Relaxed structures from a DFT study of these cases:
- tricarbonyl(trimethylenemethane)ruthenium adsorbed on a full inhibitor layer of acetylacetone (enol) (bound by Hacac + OH* → C5H7O2* + H2O; 2.0 per nm²) on amorphous TiO2 with 4.1 OH per nm²
- the reaction O-H* + Ru(tmm)(CO)3 → O-Ru(CO)3(tmm·H)* (Ru(tmm)(CO)3 = tricarbonyl(trimethylenemethane)ruthenium) at a full inhibitor layer of acetylacetone (enol) (bound by Hacac + OH* → C5H7O2* + H2O; 2.0 per nm²) on amorphous TiO2 with 4.1 OH per nm²
- the reaction [C5H7O2]* + Ru(tmm)(CO)3 → [C5H7O2]Ru(tmm)(CO)2* + CO (Ru(tmm)(CO)3 = tricarbonyl(trimethylenemethane)ruthenium) at a full inhibitor layer of acetylacetone (enol) (bound by Hacac + OH* → C5H7O2* + H2O; 2.0 per nm²) on amorphous TiO2 with 4.1 OH per nm²
- the reaction Ru(tmm)(CO)3 → Ru(tmm)(CO)2* + CO (Ru(tmm)(CO)3 = tricarbonyl(trimethylenemethane)ruthenium) at a full inhibitor layer of acetylacetone (enol) (bound by Hacac + OH* → C5H7O2* + H2O; 2.0 per nm²) on amorphous TiO2 with 4.1 OH per nm²
- tricarbonyl(trimethylenemethane)ruthenium adsorbed on a full inhibitor layer of acetylacetone (enol) (bound by Hacac + OH* → C5H7O2* + H2O; 2.0 per nm²), less one molecule per cell, on amorphous TiO2 with 4.1 OH per nm²
- the reaction O-H* + Ru(tmm)(CO)3 → O-Ru(CO)3(tmm·H)* (Ru(tmm)(CO)3 = tricarbonyl(trimethylenemethane)ruthenium) at a full inhibitor layer of acetylacetone (enol) (bound by Hacac + OH* → C5H7O2* + H2O; 2.0 per nm²), less one molecule per cell, on amorphous TiO2 with 4.1 OH per nm²
- the reaction Ru(tmm)(CO)3 → Ru(tmm)(CO)2* + CO (Ru(tmm)(CO)3 = tricarbonyl(trimethylenemethane)ruthenium) at a full inhibitor layer of acetylacetone (enol) (bound by Hacac + OH* → C5H7O2* + H2O; 2.0 per nm²), less one molecule per cell, on amorphous TiO2 with 4.1 OH per nm²
- the reaction [C5H7O2]* + Ru(tmm)(CO)3 → [C5H7O2]Ru(tmm)(CO)2* + CO (Ru(tmm)(CO)3 = tricarbonyl(trimethylenemethane)ruthenium) at a full inhibitor layer of acetylacetone (enol) (bound by Hacac + OH* → C5H7O2* + H2O; 2.0 per nm²), less one molecule per cell, on amorphous TiO2 with 4.1 OH per nm²

They can include metastable forms and reference structures, such as a clean host or a free molecule. Learned potentials proposed many of the starting structures, and made any amorphous part.

A slab (C15H24O78Ti36), relaxed in r2SCAN+rVV10 with the first 47 atoms held:
153
Lattice="13 0 0 -6.5 11.2583 0 0 0 27.5" pbc="T T F"
O 7.145 3.862 6
O -3.152 5.491 6.403
O 4.19 3.112 6.476
O 3.922 0.177 6.751
Ti 8.773 4.061 6.781
O -2.293 8.465 6.923
O 9.6 2.466 7.042
Ti 5.65 3.967 7.069
Ti -2.344 6.75 7.476
Ti 3.905 1.723 7.724
O 5.365 5.664 7.66
Ti -2.189 10.043 7.885
O -0.652 6.258 7.987
Ti 9.406 1.253 8.396
O 8.118 4.448 8.43
O 4.618 8.38 8.356
O 4.009 11.092 8.418
O 5.609 2.754 8.466
O 7.615 0.843 8.588
O 2.293 1.978 8.579
O -0.467 9.516 8.633
O -3.709 9.711 8.83
Ti 5.281 6.845 9.042
O 4.681 0.531 9.054
O -3.212 6.684 9.059
O 7.301 7.459 9.077
O 1.489 4.777 9.332
O 6.505 10.214 9.357
Ti 4.756 9.804 9.48
Ti 6.247 1.338 9.596
Ti 8.244 5.801 9.605
Ti 0.101 5.889 9.558
Ti -5.105 9.102 9.731
O 9.809 2.031 9.945
O 3.756 6.204 9.909
Ti 1.299 1.832 10.098
Ti 0.307 9.35 10.187
O 2.165 9.78 10.227
O -0.526 1.768 10.281
O 6.402 5.481 10.282
O 0.693 7.411 10.531
Ti 2.87 4.807 10.566
O -1.097 5.112 10.661
O 4.293 3.589 10.766
O 5.373 8.192 10.752
O -0.17 11.157 10.923
O 1.778 0.325 10.963
O 6.79 2.552 11.126
Ti 10.98 1.43 11.203
O 8.888 5.035 11.157
O 1.805 3.088 11.336
O -1.385 8.999 11.254
O 4.392 10.737 11.259
Ti 5.81 4.239 11.426
O -4.41 8.839 11.458
Ti -2.458 4.973 11.824
Ti 2.689 10.108 11.962
O 10.695 3.08 12.142
O 1.929 5.514 12.099
O 8.841 0.743 12.181
O 4.636 5.571 12.267
Ti 1.507 7.3 12.295
O 3.112 8.122 12.288
Ti -2.821 8.628 12.312
Ti 5.087 7.492 12.363
O 0.939 9.346 12.415
O -2.47 6.8 12.478
Ti 2.145 0.072 12.745
Ti 7.539 1.84 12.721
Ti -0.709 10.421 12.661
O -2.667 10.638 12.768
O 6.813 6.976 12.934
O 11.849 1.198 13.144
Ti 1.845 3.399 13.202
O 5.533 9.036 13.337
O 6.219 3.932 13.359
O 6.423 0.667 13.554
O 2.175 1.654 13.566
O -5.585 10.418 13.74
O -2.173 4.813 13.766
Ti -1.485 3.037 13.874
O 0.521 6.872 13.909
O -1.125 9.061 13.916
Ti 5.352 10.796 13.936
O 0.243 3.655 13.976
H 0.299 5.933 14.021
O -3.778 8.224 14.035
Ti 7.311 8.376 13.962
O 3.48 10.362 13.954
O 8.356 2.733 14.147
Ti 4.683 5.038 14.085
O 3.181 4.064 14.235
Ti -2.939 6.501 14.368
O 4.376 6.824 14.372
O 8.542 5.653 14.934
H 7.519 0.382 15.003
Ti 7.378 4.318 14.976
O 1.454 8.924 15.231
Ti -0.33 8.194 15.315
O 10.745 2.571 15.424
O 8.258 0.42 15.647
O 5.83 5.111 15.595
O -1.718 6.954 15.56
O 6.7 7.979 15.588
Ti 2.809 9.88 15.669
O 5.39 11.067 15.743
Ti 9.038 2.141 15.955
Ti 5.063 7.209 16.091
O 4.136 8.717 16.288
H 5.622 10.296 16.284
O 7.903 3.402 16.511
O -0.867 9.646 16.52
H 2.457 3.405 16.668
O 3.464 6.01 16.697
H 1.367 4.709 17.117
O 0.334 7.305 17.077
C 2.241 4.146 17.445
C 3.423 5.063 17.536
H -0.77 2.451 17.625
O 9.717 1.585 17.66
O 2.586 10.244 17.661
H 4.4 0.25 17.779
H 6.108 0.662 17.848
C -0.772 9.848 17.782
O 5.727 6.719 17.897
C -1.147 11.225 18.227
C 0.182 7.644 18.282
C 10.711 1.224 18.382
H 2.045 3.624 18.381
C 4.432 4.838 18.489
C -1.229 2.252 18.599
C 5.535 5.674 18.616
C 3.411 10.167 18.62
H 3.466 8.054 18.721
C -0.339 8.887 18.685
H -1.681 3.187 18.933
C 4.29 11.215 18.948
H 7.478 5.012 19.069
H 4.343 3.991 19.155
H 0.02 5.73 19.181
H 1.652 6.381 19.174
H 5.304 0.052 19.311
H -0.468 1.922 19.303
C 0.603 6.644 19.32
C 3.422 8.899 19.411
C 6.607 5.384 19.618
H -0.36 9.123 19.74
H 5.072 11.026 19.67
H 2.474 8.83 19.953
H 6.909 6.304 20.119
H 4.247 8.85 20.119
H 6.304 4.635 20.346
H 0.458 7.013 20.334

A slab (C22H30O81RuTi36), relaxed in r2SCAN+rVV10 with the first 47 atoms held:
170
Lattice="13 0 0 -6.5 11.2583 0 0 0 27.5" pbc="T T F"
O 7.145 3.862 6
O -3.152 5.491 6.403
O 4.19 3.112 6.476
O 3.922 0.177 6.751
Ti 8.773 4.061 6.781
O -2.293 8.465 6.923
O 9.6 2.466 7.042
Ti 5.65 3.967 7.069
Ti -2.344 6.75 7.476
Ti 3.905 1.723 7.724
O 5.365 5.664 7.66
Ti -2.189 10.043 7.885
O -0.652 6.258 7.987
Ti 9.406 1.253 8.396
O 8.118 4.448 8.43
O 4.618 8.38 8.356
O 4.009 11.092 8.418
O 5.609 2.754 8.466
O 7.615 0.843 8.588
O 2.293 1.978 8.579
O -0.467 9.516 8.633
O -3.709 9.711 8.83
Ti 5.281 6.845 9.042
O 4.681 0.531 9.054
O -3.212 6.684 9.059
O 7.301 7.459 9.077
O 1.489 4.777 9.332
O 6.505 10.214 9.357
Ti 4.756 9.804 9.48
Ti 6.247 1.338 9.596
Ti 8.244 5.801 9.605
Ti 0.101 5.889 9.558
Ti -5.105 9.102 9.731
O 9.809 2.031 9.945
O 3.756 6.204 9.909
Ti 1.299 1.832 10.098
Ti 0.307 9.35 10.187
O 2.165 9.78 10.227
O -0.526 1.768 10.281
O 6.402 5.481 10.282
O 0.693 7.411 10.531
Ti 2.87 4.807 10.566
O -1.097 5.112 10.661
O 4.293 3.589 10.766
O 5.373 8.192 10.752
O -0.17 11.157 10.923
O 1.778 0.325 10.963
O 6.783 2.558 11.134
Ti 10.985 1.423 11.201
O 8.899 5.025 11.152
O 1.796 3.101 11.321
O -1.378 8.983 11.251
O 4.391 10.735 11.256
Ti 5.797 4.252 11.441
O -4.402 8.809 11.447
Ti -2.454 4.952 11.829
Ti 2.696 10.095 11.951
O 1.92 5.516 12.096
O 8.842 0.72 12.2
O 10.694 3.057 12.159
O 4.614 5.584 12.274
Ti 1.494 7.3 12.299
O 3.107 8.134 12.3
Ti -2.819 8.608 12.305
Ti 5.081 7.499 12.364
O 0.94 9.343 12.41
O -2.465 6.777 12.484
Ti 2.167 0.087 12.736
Ti 7.526 1.816 12.712
Ti -0.717 10.406 12.664
O -2.659 10.619 12.754
O 6.809 6.973 12.912
O 11.9 1.191 13.148
Ti 1.82 3.429 13.195
O 5.546 9.046 13.329
O 6.17 3.952 13.377
O 6.395 0.658 13.548
O 2.159 1.685 13.515
O -5.545 10.404 13.704
O -2.199 4.782 13.785
Ti -1.504 3.007 13.897
O 0.459 6.824 13.867
Ti 7.321 8.366 13.938
O -1.114 9.054 13.926
O 0.214 3.656 13.979
H 0.235 5.884 13.969
O -3.771 8.211 14.024
O 3.552 10.413 14.042
Ti 5.418 10.8 13.965
O 8.297 2.722 14.142
Ti 4.651 5.06 14.105
O 3.14 4.099 14.245
Ti -2.96 6.48 14.363
O 4.357 6.858 14.379
O 8.515 5.644 14.912
H 7.434 0.359 14.956
Ti 7.335 4.318 14.987
O 1.499 8.799 15.143
Ti -0.329 8.142 15.304
O 10.684 2.456 15.413
O 8.181 0.377 15.595
O 5.799 5.134 15.616
O -1.742 6.949 15.561
O 6.712 7.93 15.554
Ti 2.736 9.852 15.66
O 5.701 10.924 15.794
Ti 8.973 2.093 15.941
O 3.191 1.228 16.095
Ti 5.058 7.266 16.087
H 5.33 10.097 16.197
O 4.207 8.847 16.29
C 2.118 0.968 16.436
O 7.874 3.402 16.501
O -0.757 9.627 16.514
O 3.503 6.109 16.747
H 2.606 3.55 16.752
O 0.311 7.237 17.054
H 1.425 4.757 17.216
Ru 0.597 0.41 17.381
C 2.331 4.25 17.547
H 7.614 8.836 17.471
C -0.237 2.074 17.632
O 2.378 10.138 17.613
H 4.704 0.371 17.727
O 9.456 1.508 17.691
C 3.447 5.228 17.66
H -3.808 9.738 17.748
C -3.555 6.457 17.839
C -0.767 9.764 17.789
O 5.723 6.927 17.93
C -4.884 9.702 17.882
H 6.426 0.469 18.037
O -0.649 3.108 17.951
C -0.013 7.48 18.253
C -0.98 11.159 18.275
H 2.154 3.687 18.461
O -2.946 5.729 18.451
H 5.548 9.609 18.626
C 4.382 5.153 18.706
C -0.55 8.711 18.67
C 5.45 6.036 18.809
H 3.085 8.057 18.79
C 2.706 10.15 18.829
H -0.216 5.479 18.931
C 9.432 1.345 18.962
C -5.469 10.412 18.964
C 6.104 10.462 19.005
H 2.733 0.501 19.172
C 1.654 0.425 19.253
H 1.331 6.215 19.317
C 0.256 6.406 19.262
H -1.153 11.201 19.349
H 10.485 3.089 19.544
H 8.746 3.273 19.471
H 4.246 4.404 19.473
C 2.892 8.837 19.527
C 9.351 0.092 19.553
H 7.368 5.724 19.646
H -0.693 8.884 19.728
C 9.543 2.59 19.777
H 5.623 11.05 19.777
H 1.206 1.056 20.013
C 6.37 6.007 19.989
H 1.974 8.586 20.066
H -0.113 6.674 20.251
H 3.705 8.887 20.252
H 6.455 7.013 20.404
H 9.48 0.029 20.625
H 9.474 2.391 20.845
H 6.039 5.31 20.756

A slab (C21H30O80RuTi36), relaxed in r2SCAN+rVV10 with the first 47 atoms held:
168
Lattice="13 0 0 -6.5 11.2583 0 0 0 27.5" pbc="T T F"
O 7.145 3.862 6
O -3.152 5.491 6.403
O 4.19 3.112 6.476
O 3.922 0.177 6.751
Ti 8.773 4.061 6.781
O -2.293 8.465 6.923
O 9.6 2.466 7.042
Ti 5.65 3.967 7.069
Ti -2.344 6.75 7.476
Ti 3.905 1.723 7.724
O 5.365 5.664 7.66
Ti -2.189 10.043 7.885
O -0.652 6.258 7.987
Ti 9.406 1.253 8.396
O 8.118 4.448 8.43
O 4.618 8.38 8.356
O 4.009 11.092 8.418
O 5.609 2.754 8.466
O 7.615 0.843 8.588
O 2.293 1.978 8.579
O -0.467 9.516 8.633
O -3.709 9.711 8.83
Ti 5.281 6.845 9.042
O 4.681 0.531 9.054
O -3.212 6.684 9.059
O 7.301 7.459 9.077
O 1.489 4.777 9.332
O 6.505 10.214 9.357
Ti 4.756 9.804 9.48
Ti 6.247 1.338 9.596
Ti 8.244 5.801 9.605
Ti 0.101 5.889 9.558
Ti -5.105 9.102 9.731
O 9.809 2.031 9.945
O 3.756 6.204 9.909
Ti 1.299 1.832 10.098
Ti 0.307 9.35 10.187
O 2.165 9.78 10.227
O -0.526 1.768 10.281
O 6.402 5.481 10.282
O 0.693 7.411 10.531
Ti 2.87 4.807 10.566
O -1.097 5.112 10.661
O 4.293 3.589 10.766
O 5.373 8.192 10.752
O -0.17 11.157 10.923
O 1.778 0.325 10.963
O 6.784 2.557 11.132
Ti 10.985 1.425 11.202
O 8.9 5.027 11.153
O 1.796 3.1 11.323
O -1.378 8.982 11.251
O 4.391 10.735 11.258
Ti 5.799 4.25 11.44
O -4.4 8.805 11.447
Ti -2.454 4.955 11.831
Ti 2.695 10.095 11.95
O 1.919 5.517 12.096
O 8.841 0.72 12.201
O 10.695 3.058 12.16
O 4.612 5.581 12.273
Ti 1.492 7.3 12.299
O 3.105 8.133 12.3
Ti -2.816 8.605 12.307
Ti 5.078 7.497 12.361
O 0.939 9.344 12.41
O -2.461 6.775 12.49
Ti 2.168 0.087 12.734
Ti 7.527 1.819 12.713
Ti -0.717 10.409 12.663
O -2.658 10.621 12.753
O 6.805 6.967 12.908
O 11.9 1.192 13.149
Ti 1.818 3.429 13.197
O 5.542 9.043 13.325
O 6.175 3.948 13.373
O 6.396 0.661 13.548
O 2.153 1.684 13.518
O -5.546 10.401 13.695
O -2.206 4.781 13.791
Ti -1.506 3.007 13.898
O 0.453 6.824 13.867
Ti 7.321 8.364 13.927
O -1.116 9.056 13.925
O 0.212 3.659 13.978
H 0.23 5.884 13.968
O -3.773 8.208 14.025
O 3.555 10.413 14.045
Ti 5.419 10.799 13.959
O 8.304 2.725 14.139
Ti 4.651 5.055 14.101
O 3.139 4.097 14.249
Ti -2.962 6.477 14.374
O 4.348 6.851 14.385
O 8.514 5.648 14.938
H 7.432 0.356 14.955
Ti 7.337 4.318 14.989
O 1.501 8.795 15.141
Ti -0.331 8.145 15.303
O 10.685 2.452 15.415
O 6.711 7.933 15.543
O 8.181 0.373 15.593
O 5.797 5.129 15.611
O -1.752 6.963 15.57
Ti 2.737 9.849 15.66
O 5.715 10.917 15.788
Ti 8.971 2.089 15.936
O 3.225 1.209 16.075
Ti 5.059 7.265 16.083
H 5.338 10.094 16.193
O 4.21 8.846 16.295
C 2.155 0.941 16.418
O 7.861 3.386 16.498
O -0.739 9.646 16.503
H 2.641 3.529 16.789
O 3.526 6.117 16.798
O 0.308 7.251 17.053
H 1.483 4.741 17.29
Ru 0.638 0.378 17.366
H 7.652 8.805 17.436
C -0.187 2.043 17.631
C 2.395 4.229 17.593
O 2.383 10.141 17.612
H 4.769 0.419 17.7
O 9.464 1.507 17.688
C 3.521 5.198 17.676
H -3.763 9.702 17.711
C -0.741 9.792 17.777
O 5.79 6.908 17.898
C -4.838 9.664 17.852
H 6.491 0.481 18.024
O -0.591 3.078 17.954
C -0.022 7.5 18.248
C -0.929 11.192 18.256
H 2.243 3.661 18.51
H 5.595 9.573 18.614
C 4.525 5.07 18.651
C 5.596 5.953 18.729
C -0.538 8.74 18.663
H 3.138 8.058 18.77
C 2.736 10.146 18.822
H -0.28 5.505 18.923
C -5.417 10.371 18.939
C 9.475 1.338 18.956
C 6.157 10.422 18.993
H 2.789 0.455 19.14
C 1.711 0.381 19.23
H 1.287 6.192 19.304
C 0.22 6.417 19.256
H -1.11 11.241 19.329
H 4.447 4.274 19.378
H 7.59 5.654 19.352
C 9.406 0.084 19.546
H 10.544 3.079 19.515
H 8.799 3.262 19.492
C 2.921 8.827 19.511
H -0.679 8.917 19.72
C 9.607 2.582 19.774
C 6.619 5.847 19.815
H 5.685 11.007 19.773
H 1.269 1.007 19.999
H 1.99 8.563 20.02
H -0.137 6.693 20.247
H 6.703 6.808 20.327
H 3.714 8.876 20.256
H 6.389 5.06 20.53
H 9.559 0.017 20.614
H 9.57 2.38 20.842

A slab (C22H30O81RuTi36), relaxed in r2SCAN+rVV10 with the first 47 atoms held:
170
Lattice="13 0 0 -6.5 11.2583 0 0 0 27.5" pbc="T T F"
O 7.145 3.862 6
O -3.152 5.491 6.403
O 4.19 3.112 6.476
O 3.922 0.177 6.751
Ti 8.773 4.061 6.781
O -2.293 8.465 6.923
O 9.6 2.466 7.042
Ti 5.65 3.967 7.069
Ti -2.344 6.75 7.476
Ti 3.905 1.723 7.724
O 5.365 5.664 7.66
Ti -2.189 10.043 7.885
O -0.652 6.258 7.987
Ti 9.406 1.253 8.396
O 8.118 4.448 8.43
O 4.618 8.38 8.356
O 4.009 11.092 8.418
O 5.609 2.754 8.466
O 7.615 0.843 8.588
O 2.293 1.978 8.579
O -0.467 9.516 8.633
O -3.709 9.711 8.83
Ti 5.281 6.845 9.042
O 4.681 0.531 9.054
O -3.212 6.684 9.059
O 7.301 7.459 9.077
O 1.489 4.777 9.332
O 6.505 10.214 9.357
Ti 4.756 9.804 9.48
Ti 6.247 1.338 9.596
Ti 8.244 5.801 9.605
Ti 0.101 5.889 9.558
Ti -5.105 9.102 9.731
O 9.809 2.031 9.945
O 3.756 6.204 9.909
Ti 1.299 1.832 10.098
Ti 0.307 9.35 10.187
O 2.165 9.78 10.227
O -0.526 1.768 10.281
O 6.402 5.481 10.282
O 0.693 7.411 10.531
Ti 2.87 4.807 10.566
O -1.097 5.112 10.661
O 4.293 3.589 10.766
O 5.373 8.192 10.752
O -0.17 11.157 10.923
O 1.778 0.325 10.963
O 6.803 2.551 11.113
Ti 10.978 1.438 11.206
O 8.893 5.053 11.162
O 1.809 3.085 11.336
O -1.387 9.008 11.264
O 4.411 10.737 11.277
Ti 5.82 4.223 11.413
O -4.43 8.854 11.475
Ti -2.45 4.987 11.831
Ti 2.671 10.126 11.967
O 10.69 3.097 12.145
O 1.92 5.504 12.103
O 8.846 0.754 12.172
O 4.626 5.546 12.272
Ti 1.511 7.297 12.296
Ti 5.069 7.464 12.339
O 3.116 8.093 12.276
Ti -2.826 8.642 12.312
O 0.947 9.35 12.421
O -2.453 6.817 12.487
Ti 2.121 0.055 12.748
Ti 7.549 1.863 12.733
Ti -0.709 10.437 12.672
O -2.682 10.64 12.778
O 6.809 6.933 12.907
O 11.832 1.211 13.132
Ti 1.844 3.394 13.203
O 6.236 3.892 13.335
O 5.529 8.978 13.329
O 2.169 1.64 13.55
O 6.44 0.682 13.556
O -2.135 4.834 13.774
O -5.649 10.429 13.758
Ti 5.31 10.773 13.845
Ti -1.493 3.045 13.882
Ti 7.298 8.335 13.922
O -1.093 9.106 13.936
O 3.477 10.293 13.876
O 0.243 3.63 13.977
O 0.577 6.923 13.951
O -3.782 8.232 14.033
O 8.403 2.742 14.137
Ti 4.691 4.996 14.073
H 0.309 5.998 14.071
O 3.176 4.046 14.257
Ti -2.905 6.525 14.38
O 4.374 6.77 14.426
Ti 7.419 4.303 14.942
O 8.582 5.644 14.934
H 7.638 0.36 15.009
Ti -0.261 8.279 15.348
O 1.533 8.961 15.331
O 10.753 2.616 15.457
O -1.673 7.023 15.541
O 6.731 7.883 15.55
O 8.399 0.426 15.62
O 5.845 5.082 15.567
Ti 2.983 9.85 15.701
O 5.046 11.071 15.662
Ti 9.079 2.147 16.014
Ti 5.133 7.093 16.116
O 4.186 8.592 16.328
H 5.709 10.917 16.349
O 7.851 3.375 16.476
H -4.386 8.611 16.513
O -0.811 9.807 16.462
H 2.512 3.474 16.788
O 3.65 6.039 16.999
O 0.254 7.463 17.172
H 6.382 9.516 17.175
C -2.157 4.897 17.335
O -1.069 4.671 17.531
C -4.042 8.879 17.499
H 6.097 0.926 17.551
H 1.577 4.745 17.554
O 2.766 10.367 17.62
H 4.411 0.442 17.693
C 2.46 4.12 17.671
C 3.692 4.967 17.682
H -2.987 8.75 17.701
C -0.704 10.095 17.707
O 9.631 1.761 17.804
O 6.2 6.47 17.934
C 5.418 0.238 18.065
C 6.799 9.831 18.124
C -4.781 9.805 18.282
C 4.839 4.558 18.362
C 6.021 5.293 18.45
C 0.142 7.885 18.357
H 2.381 3.489 18.556
H 8.084 4.87 18.676
H 3.562 8.201 18.709
C -0.295 9.186 18.674
C 3.233 10.302 18.791
H 6.203 10.478 18.756
H 4.815 3.601 18.865
C 10.026 1.493 18.992
H 5.463 0.416 19.138
Ru 7.653 8.009 19.128
C 7.151 4.665 19.2
H 7.006 3.587 19.265
H 1.469 6.483 19.253
C 10.088 0.204 19.506
H -1.55 2.981 19.491
H -0.242 6.116 19.452
C 0.492 6.924 19.453
C 3.342 8.968 19.452
H 9.786 3.495 19.697
H -0.302 9.492 19.711
C -4.368 9.842 19.667
C 10.465 2.652 19.831
C -3.945 6.942 19.753
H 2.368 8.739 19.893
H -3.312 9.739 19.891
H 7.218 5.077 20.21
O -2.992 6.424 20.155
H 4.081 8.964 20.249
H 0.485 7.395 20.434
H -4.932 10.455 20.361
H 10.447 0.085 20.518
C 6.575 7.89 20.662
H 10.531 2.387 20.884
O 6.005 7.92 21.667

A slab (C21H30O80RuTi36), relaxed in r2SCAN+rVV10 with the first 47 atoms held:
168
Lattice="13 0 0 -6.5 11.2583 0 0 0 27.5" pbc="T T F"
O 7.145 3.862 6
O -3.152 5.491 6.403
O 4.19 3.112 6.476
O 3.922 0.177 6.751
Ti 8.773 4.061 6.781
O -2.293 8.465 6.923
O 9.6 2.466 7.042
Ti 5.65 3.967 7.069
Ti -2.344 6.75 7.476
Ti 3.905 1.723 7.724
O 5.365 5.664 7.66
Ti -2.189 10.043 7.885
O -0.652 6.258 7.987
Ti 9.406 1.253 8.396
O 8.118 4.448 8.43
O 4.618 8.38 8.356
O 4.009 11.092 8.418
O 5.609 2.754 8.466
O 7.615 0.843 8.588
O 2.293 1.978 8.579
O -0.467 9.516 8.633
O -3.709 9.711 8.83
Ti 5.281 6.845 9.042
O 4.681 0.531 9.054
O -3.212 6.684 9.059
O 7.301 7.459 9.077
O 1.489 4.777 9.332
O 6.505 10.214 9.357
Ti 4.756 9.804 9.48
Ti 6.247 1.338 9.596
Ti 8.244 5.801 9.605
Ti 0.101 5.889 9.558
Ti -5.105 9.102 9.731
O 9.809 2.031 9.945
O 3.756 6.204 9.909
Ti 1.299 1.832 10.098
Ti 0.307 9.35 10.187
O 2.165 9.78 10.227
O -0.526 1.768 10.281
O 6.402 5.481 10.282
O 0.693 7.411 10.531
Ti 2.87 4.807 10.566
O -1.097 5.112 10.661
O 4.293 3.589 10.766
O 5.373 8.192 10.752
O -0.17 11.157 10.923
O 1.778 0.325 10.963
O 6.801 2.553 11.113
Ti 10.978 1.438 11.207
O 8.889 5.051 11.162
O 1.809 3.087 11.333
O -1.385 9.009 11.268
O 4.408 10.736 11.272
Ti 5.817 4.227 11.415
O -4.432 8.852 11.475
Ti -2.452 4.986 11.828
Ti 2.678 10.119 11.967
O 10.694 3.095 12.143
O 1.922 5.503 12.104
O 8.85 0.75 12.175
O 4.624 5.556 12.268
Ti 1.512 7.299 12.294
Ti 5.075 7.472 12.343
O 3.118 8.097 12.275
Ti -2.83 8.64 12.313
O 0.948 9.345 12.421
O -2.454 6.817 12.482
Ti 7.549 1.855 12.723
Ti -0.71 10.429 12.673
Ti 2.123 0.06 12.751
O -2.681 10.635 12.783
O 6.81 6.936 12.916
O 11.827 1.208 13.139
Ti 1.847 3.402 13.199
O 6.227 3.906 13.337
O 5.539 8.991 13.327
O 2.176 1.647 13.546
O 6.438 0.679 13.551
O -2.136 4.836 13.764
O -5.64 10.435 13.769
Ti -1.488 3.05 13.883
O 0.575 6.912 13.944
Ti 7.303 8.341 13.929
O -1.087 9.102 13.947
O 3.482 10.294 13.887
Ti 5.315 10.778 13.869
O 0.25 3.637 13.976
O -3.779 8.231 14.034
O 8.397 2.755 14.121
Ti 4.688 5.009 14.071
H 0.321 5.983 14.066
O 3.177 4.056 14.256
Ti -2.898 6.521 14.382
O 4.376 6.789 14.419
Ti 7.412 4.32 14.94
H 7.627 0.351 14.992
O 8.59 5.649 14.952
Ti -0.26 8.254 15.349
O 1.531 8.955 15.33
O 10.753 2.639 15.455
O 8.384 0.424 15.607
O 5.841 5.095 15.566
O -1.674 7.002 15.551
O 6.728 7.886 15.553
Ti 2.963 9.862 15.71
O 5.063 11.088 15.685
Ti 9.065 2.157 15.972
Ti 5.118 7.111 16.115
O 4.191 8.618 16.339
H 5.708 10.861 16.368
O 7.854 3.388 16.467
H -4.337 8.46 16.523
O -0.804 9.74 16.51
H 2.432 3.467 16.727
O 3.587 6.065 16.932
O 0.293 7.378 17.138
H 6.496 9.497 17.15
H 1.478 4.812 17.342
C -3.986 8.706 17.512
C 2.331 4.172 17.56
C 3.583 4.991 17.611
O 2.734 10.352 17.645
H 6.12 0.811 17.687
O 9.621 1.731 17.736
H -2.941 8.516 17.721
H 4.427 0.34 17.797
C -0.699 9.982 17.766
O 6.121 6.437 17.945
C 6.911 9.784 18.108
C 5.429 0.114 18.17
C 4.699 4.556 18.327
C 0.158 7.754 18.335
C -4.676 9.678 18.284
H 2.174 3.6 18.475
C 5.894 5.263 18.454
H -1.287 3.054 18.621
H 7.933 4.751 18.737
C -0.293 9.038 18.699
H 6.346 10.466 18.731
C 10.315 1.484 18.782
H 4.636 3.6 18.828
H 3.656 8.228 18.796
C 3.324 10.322 18.763
Ru 7.649 7.921 19.134
H 5.466 0.254 19.249
C 6.98 4.605 19.244
C 10.396 0.216 19.34
H 6.785 3.538 19.338
H -0.133 5.882 19.276
H 1.542 6.427 19.26
C 11.029 2.655 19.376
C 0.51 6.756 19.397
C 3.374 9.021 19.491
H 10.316 3.45 19.602
H -0.313 9.302 19.746
C -4.277 9.698 19.674
C 8.995 6.791 19.769
H 2.36 8.8 19.837
H -3.231 9.536 19.91
H 7.049 5.044 20.242
O -3.074 6.233 20.168
H 10.936 0.104 20.27
H 11.585 2.391 20.273
H 4.042 9.041 20.347
H 0.379 7.154 20.401
H -4.812 10.347 20.358
C 6.56 7.862 20.665
O 5.99 7.92 21.668
